Relaxed structures: Pbcn Mo2C(010) on Pm-3m Fe4N(111)

2 cells of Mo2C(010) on 2 of Fe4N(111), with [001] along [10-1]; the film is strained by +2.9% and −1.7% in the plane and −0.4% along its normal. The learned potential PET-MAD placed the film on the substrate, for up to three pairs of terminations. DFT then relaxed up to 6 Å on each side of the interface, with the rest of the substrate held and the rest of the film rigid, and the same atoms of each slab alone.

The interface (16 C, 48 Fe, 32 Mo and 12 N atoms), relaxed in r2SCAN+rVV10:
108
Lattice="5.359 0 0 0 9.2821 0 0 0 38.4" pbc="T T F"
N 0 3.094 7
N 2.679 7.735 7
Fe 0 1.547 8.094
Fe 2.679 1.547 8.094
Fe 1.34 3.868 8.094
Fe 4.019 3.868 8.094
Fe 0 6.188 8.094
Fe 2.679 6.188 8.094
Fe 1.34 8.509 8.094
Fe 4.019 8.509 8.094
N 0 0 9.188
N 2.679 4.641 9.188
Fe 1.34 0.773 10.281
Fe 4.019 0.773 10.281
Fe 0 3.094 10.281
Fe 2.679 3.094 10.281
Fe 1.34 5.415 10.281
Fe 4.019 5.415 10.281
Fe 0 7.735 10.281
Fe 2.679 7.735 10.281
N 2.679 1.547 11.375
N 0 6.188 11.375
Fe 0 0 12.469
Fe 2.679 0 12.469
Fe 1.34 2.321 12.469
Fe 4.019 2.321 12.469
Fe 0 4.641 12.469
Fe 2.679 4.641 12.469
Fe 1.34 6.962 12.469
Fe 4.019 6.962 12.469
N 0 3.094 13.563
N 2.679 7.735 13.563
Fe 0.043 1.537 14.648
Fe 1.359 3.852 14.625
Fe 4.019 3.872 14.635
Fe 2.652 6.169 14.62
Fe 5.328 6.172 14.646
Fe 1.323 8.479 14.639
Fe 2.716 1.529 14.662
Fe 4.015 8.521 14.659
N 2.664 4.642 15.735
N 0.023 0 15.752
Fe 5.357 3.133 16.736
Fe 1.445 0.717 16.816
Fe 2.793 3.075 16.795
Fe 1.268 5.396 16.811
Fe 3.987 5.436 16.837
Fe 2.69 7.709 16.761
Fe 5.245 7.726 16.816
Fe 4.116 0.809 16.91
N 2.74 1.588 17.956
N 5.312 6.182 17.952
Fe 1.21 2.502 18.758
Fe 1.292 7.254 18.768
Fe 2.621 4.712 18.864
Fe 2.604 9.247 18.923
Fe 0.059 0.075 19.026
Fe 0.097 4.623 19.084
Fe 4.057 2.227 19.27
Fe 4.012 6.824 19.313
C 0.13 3.091 20.51
C 0.144 7.757 20.572
Mo 1.858 1.843 21.043
Mo 1.868 6.502 21.008
Mo 3.797 4.388 21.051
Mo 3.809 9.008 21.054
Mo 4.617 1.933 22.207
Mo 1.009 4.304 22.189
Mo 4.605 6.566 22.214
Mo 1.017 8.943 22.206
C 2.81 3.116 22.326
C 2.811 7.757 22.328
C 0.125 0.785 23.773
C 0.14 5.417 23.767
Mo 1.867 2.02 23.882
Mo 3.75 4.201 23.89
Mo 1.878 6.65 23.883
Mo 3.737 8.847 23.892
C 2.805 0.793 25.291
Mo 4.581 1.977 25.276
Mo 1.042 4.239 25.275
C 2.814 5.429 25.293
Mo 4.589 6.615 25.274
Mo 1.035 8.88 25.271
Mo 1.883 1.922 26.841
C 0.129 3.107 26.826
Mo 3.735 4.296 26.845
Mo 1.883 6.563 26.841
C 0.129 7.748 26.826
Mo 3.735 8.937 26.845
Mo 4.591 1.915 28.291
C 2.809 3.106 28.288
Mo 1.027 4.301 28.293
Mo 4.591 6.557 28.291
C 2.809 7.747 28.288
Mo 1.027 8.942 28.293
C 0.135 0.788 29.889
Mo 1.887 2.037 29.867
Mo 3.742 4.178 29.865
C 0.135 5.429 29.889
Mo 1.887 6.678 29.867
Mo 3.742 8.819 29.865
Mo 4.398 2.011 31.076
Mo 1.234 4.205 31.075
Mo 4.398 6.652 31.076
Mo 1.234 8.846 31.075
C 2.815 0.789 31.389
C 2.815 5.43 31.389

The slab of Pm-3m Fe4N(111) alone (48 Fe and 12 N atoms), relaxed in r2SCAN+rVV10:
60
Lattice="5.359 0 0 0 9.2821 0 0 0 25.6" pbc="T T F"
N 0 3.094 6.784
N 2.679 7.735 6.784
Fe 0 1.547 7.877
Fe 2.679 1.547 7.877
Fe 1.34 3.868 7.877
Fe 4.019 3.868 7.877
Fe 0 6.188 7.877
Fe 2.679 6.188 7.877
Fe 1.34 8.509 7.877
Fe 4.019 8.509 7.877
N 0 0 8.971
N 2.679 4.641 8.971
Fe 1.34 0.773 10.065
Fe 4.019 0.773 10.065
Fe 0 3.094 10.065
Fe 2.679 3.094 10.065
Fe 1.34 5.415 10.065
Fe 4.019 5.415 10.065
Fe 0 7.735 10.065
Fe 2.679 7.735 10.065
N 2.679 1.547 11.159
N 0 6.188 11.159
Fe 0 0 12.253
Fe 2.679 0 12.253
Fe 1.34 2.321 12.253
Fe 4.019 2.321 12.253
Fe 0 4.641 12.253
Fe 2.679 4.641 12.253
Fe 1.34 6.962 12.253
Fe 4.019 6.962 12.253
N 0 3.094 13.347
N 2.679 7.735 13.347
Fe 0 1.537 14.418
Fe 2.679 1.544 14.418
Fe 1.343 3.867 14.419
Fe 4.016 3.867 14.419
Fe 0 6.185 14.418
Fe 2.679 6.178 14.418
Fe 1.336 8.508 14.419
Fe 4.023 8.508 14.419
N 2.679 4.63 15.504
N 0 9.271 15.504
Fe 1.359 0.766 16.58
Fe 4 0.766 16.58
Fe 2.679 3.049 16.578
Fe 0 3.064 16.573
Fe 1.321 5.407 16.58
Fe 4.038 5.407 16.58
Fe 0 7.691 16.578
Fe 2.679 7.705 16.573
N 2.679 1.515 17.781
N 0 6.155 17.781
Fe 2.679 4.583 18.577
Fe 0 9.224 18.577
Fe 1.255 2.346 18.732
Fe 4.103 2.346 18.732
Fe 0 4.468 18.677
Fe 1.424 6.987 18.732
Fe 3.935 6.988 18.732
Fe 2.679 9.109 18.677

The strained slab of Pbcn Mo2C(010) alone (16 C and 32 Mo atoms), relaxed in r2SCAN+rVV10:
48
Lattice="5.359 0 0 0 9.2821 0 0 0 24" pbc="T T F"
C 0.173 3.051 6.693
C 0.173 7.692 6.693
Mo 1.763 1.813 6.981
Mo 3.942 4.288 6.98
Mo 1.763 6.454 6.982
Mo 3.942 8.929 6.98
Mo 4.609 1.799 8.172
C 2.852 3.051 8.152
Mo 1.095 4.302 8.174
Mo 4.609 6.44 8.172
C 2.852 7.692 8.152
Mo 1.095 8.943 8.174
C 0.172 0.73 9.74
C 0.172 5.371 9.74
Mo 1.974 1.964 9.785
Mo 3.73 4.138 9.784
Mo 1.974 6.605 9.785
Mo 3.73 8.779 9.784
C 2.853 0.73 11.227
Mo 4.621 1.915 11.22
Mo 1.085 4.188 11.221
C 2.853 5.371 11.227
Mo 4.621 6.556 11.22
Mo 1.085 8.829 11.221
Mo 1.926 1.865 12.774
C 0.173 3.051 12.76
Mo 3.779 4.239 12.779
Mo 1.926 6.506 12.774
C 0.173 7.692 12.76
Mo 3.779 8.88 12.779
Mo 4.634 1.859 14.224
C 2.852 3.049 14.222
Mo 1.07 4.244 14.227
Mo 4.634 6.5 14.224
C 2.852 7.69 14.222
Mo 1.07 8.885 14.227
C 0.178 0.731 15.822
Mo 1.93 1.98 15.801
Mo 3.786 4.121 15.799
C 0.178 5.372 15.822
Mo 1.93 6.621 15.801
Mo 3.786 8.762 15.799
Mo 4.441 1.955 17.01
Mo 1.277 4.149 17.009
Mo 4.441 6.596 17.01
Mo 1.277 8.79 17.009
C 2.858 0.732 17.322
C 2.858 5.373 17.322

The interface (16 C, 48 Fe, 32 Mo and 12 N atoms), relaxed in r2SCAN+rVV10:
108
Lattice="5.359 0 0 0 9.2821 0 0 0 38.4" pbc="T T F"
N 0 3.094 6.973
N 2.679 7.735 6.973
Fe 0 1.547 8.067
Fe 2.679 1.547 8.067
Fe 1.34 3.868 8.067
Fe 4.019 3.868 8.067
Fe 0 6.188 8.067
Fe 2.679 6.188 8.067
Fe 1.34 8.509 8.067
Fe 4.019 8.509 8.067
N 0 0 9.161
N 2.679 4.641 9.161
Fe 1.34 0.773 10.255
Fe 4.019 0.773 10.255
Fe 0 3.094 10.255
Fe 2.679 3.094 10.255
Fe 1.34 5.415 10.255
Fe 4.019 5.415 10.255
Fe 0 7.735 10.255
Fe 2.679 7.735 10.255
N 2.679 1.547 11.349
N 0 6.188 11.349
Fe 0 0 12.443
Fe 2.679 0 12.443
Fe 1.34 2.321 12.443
Fe 4.019 2.321 12.443
Fe 0 4.641 12.443
Fe 2.679 4.641 12.443
Fe 1.34 6.962 12.443
Fe 4.019 6.962 12.443
N 0 3.094 13.536
N 2.679 7.735 13.536
Fe 5.309 1.511 14.604
Fe 3.946 3.784 14.582
Fe 0.088 6.179 14.556
Fe 2.739 6.177 14.649
Fe 4.065 8.475 14.564
Fe 1.384 8.563 14.636
Fe 2.568 1.583 14.67
Fe 1.292 3.91 14.682
N 5.338 9.235 15.727
N 2.702 4.584 15.757
Fe 0.06 2.928 16.619
Fe 4.247 5.252 16.598
Fe 3.81 0.613 16.664
Fe 0.081 7.589 16.729
Fe 2.631 7.731 16.751
Fe 1.204 0.76 16.941
Fe 2.606 3.092 17.022
Fe 1.621 5.462 17.035
N 0.068 6.052 17.906
N 2.621 1.434 17.977
Fe 4.317 2.005 18.639
Fe 3.777 6.718 18.567
Fe 5.274 4.278 18.659
Fe 5.132 8.959 18.732
Fe 2.626 9.01 19.191
Fe 2.814 4.368 19.324
Fe 1.219 6.728 19.42
Fe 1.361 2.149 19.46
C 2.16 0.871 20.849
C 2.123 5.536 20.816
Mo 3.881 6.625 20.947
Mo 3.937 1.923 20.98
Mo 0.37 4.45 20.997
Mo 0.393 9.109 21.03
Mo 1.24 2.078 22.369
C 4.806 3.203 22.399
Mo 3.051 4.363 22.379
Mo 1.226 6.701 22.379
C 4.815 7.842 22.407
Mo 3.057 8.995 22.4
Mo 3.903 2.03 23.901
C 2.145 3.209 23.903
Mo 0.379 4.386 23.904
Mo 3.901 6.662 23.891
C 2.143 7.84 23.909
Mo 0.384 9.026 23.913
C 4.823 0.889 25.439
Mo 1.229 2.061 25.423
Mo 3.059 4.353 25.42
C 4.821 5.528 25.438
Mo 1.223 6.7 25.424
Mo 3.059 8.991 25.42
C 2.143 0.886 26.911
Mo 3.898 2.068 26.902
Mo 0.389 4.343 26.905
C 2.143 5.527 26.911
Mo 3.898 6.709 26.902
Mo 0.389 8.984 26.905
Mo 1.214 2.029 28.438
C 4.821 3.206 28.416
Mo 3.068 4.384 28.438
Mo 1.214 6.67 28.438
C 4.821 7.847 28.416
Mo 3.068 9.025 28.438
Mo 3.891 2.026 29.902
Mo 0.392 4.384 29.903
Mo 3.891 6.667 29.902
Mo 0.392 9.025 29.903
C 2.14 3.205 29.956
C 2.14 7.846 29.956
Mo 1.209 1.839 31.259
Mo 3.073 4.571 31.257
Mo 1.209 6.48 31.259
Mo 3.073 9.212 31.257
C 4.822 0.884 31.492
C 4.822 5.525 31.492

The strained slab of Pbcn Mo2C(010) alone (16 C and 32 Mo atoms), relaxed in r2SCAN+rVV10:
48
Lattice="5.359 0 0 0 9.2821 0 0 0 24" pbc="T T F"
C 3.261 1.186 6.665
C 3.261 5.827 6.665
Mo 1.472 0.294 6.82
Mo 5.051 2.076 6.82
Mo 1.472 4.935 6.82
Mo 5.051 6.718 6.82
C 0.582 3.506 8.127
C 0.582 8.147 8.127
Mo 4.225 0.089 8.303
Mo 2.297 2.283 8.303
Mo 4.225 4.73 8.303
Mo 2.297 6.924 8.303
Mo 1.513 0.059 9.698
Mo 5.009 2.313 9.698
C 3.261 3.506 9.727
Mo 1.513 4.7 9.698
Mo 5.009 6.954 9.698
C 3.261 8.147 9.727
Mo 4.176 0.006 11.254
C 0.582 1.185 11.254
Mo 2.345 2.366 11.254
Mo 4.176 4.647 11.254
C 0.582 5.826 11.254
Mo 2.345 7.007 11.254
Mo 1.507 0.003 12.733
C 3.261 1.187 12.739
Mo 5.016 2.369 12.731
Mo 1.507 4.644 12.733
C 3.261 5.828 12.739
Mo 5.016 7.01 12.731
C 0.58 3.506 14.244
C 0.58 8.148 14.244
Mo 4.186 0.043 14.266
Mo 2.332 2.33 14.266
Mo 4.186 4.684 14.266
Mo 2.332 6.971 14.266
Mo 1.51 0.044 15.731
Mo 5.009 2.327 15.73
Mo 1.51 4.685 15.731
Mo 5.009 6.968 15.73
C 3.258 3.506 15.784
C 3.258 8.147 15.784
Mo 4.191 0.231 17.085
Mo 2.327 2.14 17.087
Mo 4.191 4.872 17.085
Mo 2.327 6.781 17.087
C 0.581 1.185 17.32
C 0.581 5.826 17.32

The interface (16 C, 48 Fe, 32 Mo and 12 N atoms), relaxed in r2SCAN+rVV10:
108
Lattice="5.359 0 0 0 9.2821 0 0 0 38.4" pbc="T T F"
Fe 0 0 7.345
Fe 2.679 0 7.345
Fe 1.34 2.321 7.345
Fe 4.019 2.321 7.345
Fe 0 4.641 7.345
Fe 2.679 4.641 7.345
Fe 1.34 6.962 7.345
Fe 4.019 6.962 7.345
N 0 3.094 8.439
N 2.679 7.735 8.439
Fe 0 1.547 9.533
Fe 2.679 1.547 9.533
Fe 1.34 3.868 9.533
Fe 4.019 3.868 9.533
Fe 0 6.188 9.533
Fe 2.679 6.188 9.533
Fe 1.34 8.509 9.533
Fe 4.019 8.509 9.533
N 0 0 10.627
N 2.679 4.641 10.627
Fe 1.34 0.773 11.721
Fe 4.019 0.773 11.721
Fe 0 3.094 11.721
Fe 2.679 3.094 11.721
Fe 1.34 5.415 11.721
Fe 4.019 5.415 11.721
Fe 0 7.735 11.721
Fe 2.679 7.735 11.721
N 2.679 1.547 12.815
N 0 6.188 12.815
Fe 5.345 0 13.894
Fe 1.321 2.311 13.89
Fe 4.014 2.328 13.907
Fe 0.006 4.646 13.926
Fe 2.687 4.627 13.897
Fe 1.347 6.957 13.89
Fe 4.022 6.968 13.888
Fe 2.668 9.269 13.881
N 5.354 3.087 15.008
N 2.689 7.735 14.984
Fe 2.698 1.527 16.003
Fe 2.694 6.153 16.023
Fe 5.32 1.531 16.082
Fe 1.368 3.812 16.073
Fe 4.056 3.872 16.14
Fe 5.33 6.21 16.101
Fe 1.316 8.474 16.057
Fe 4.04 8.495 16.101
N 2.652 4.648 17.164
N 0.016 9.256 17.214
Fe 1.394 0.896 18.055
Fe 2.746 3.101 18.22
Fe 1.213 5.458 18.172
Fe 2.733 7.714 18.153
Fe 3.894 5.444 18.343
Fe 4.071 0.736 18.351
Fe 0.074 3.133 18.422
Fe 0.162 7.786 18.463
N 2.643 1.52 19.261
N 5.32 6.068 19.346
C 0.26 3.409 20.461
Mo 1.948 4.546 20.499
Mo 4.023 7.018 20.543
C 0.324 8.282 20.479
Mo 2.072 9.242 20.471
Mo 3.838 2.455 20.585
C 2.933 5.815 21.924
C 2.941 1.163 22.019
Mo 4.699 0.001 22.064
Mo 1.2 2.382 22.098
Mo 4.686 4.641 22.061
Mo 1.201 6.994 22.061
C 0.269 1.167 23.53
Mo 3.869 2.362 23.508
Mo 2.025 4.625 23.473
C 0.272 5.826 23.514
Mo 3.863 7.012 23.463
Mo 2.029 9.266 23.49
Mo 4.706 0.029 25.036
Mo 1.184 2.322 25.035
C 2.943 3.505 25.037
Mo 4.706 4.68 25.029
Mo 1.193 6.951 25.036
C 2.95 8.129 25.033
Mo 2.022 0.038 26.507
Mo 3.872 2.313 26.509
C 0.267 3.496 26.516
Mo 2.022 4.679 26.507
Mo 3.872 6.954 26.509
C 0.267 8.137 26.516
C 2.945 1.175 28.02
Mo 1.192 2.353 28.043
Mo 4.697 4.639 28.043
C 2.945 5.816 28.02
Mo 1.192 6.994 28.043
Mo 4.697 9.28 28.043
Mo 3.875 2.353 29.508
Mo 2.015 4.636 29.507
Mo 3.875 6.994 29.508
Mo 2.015 9.277 29.507
C 0.264 1.174 29.561
C 0.264 5.815 29.561
Mo 1.197 2.541 30.862
Mo 4.692 4.45 30.863
Mo 1.197 7.182 30.862
Mo 4.692 9.091 30.863
C 2.946 3.494 31.097
C 2.946 8.136 31.097
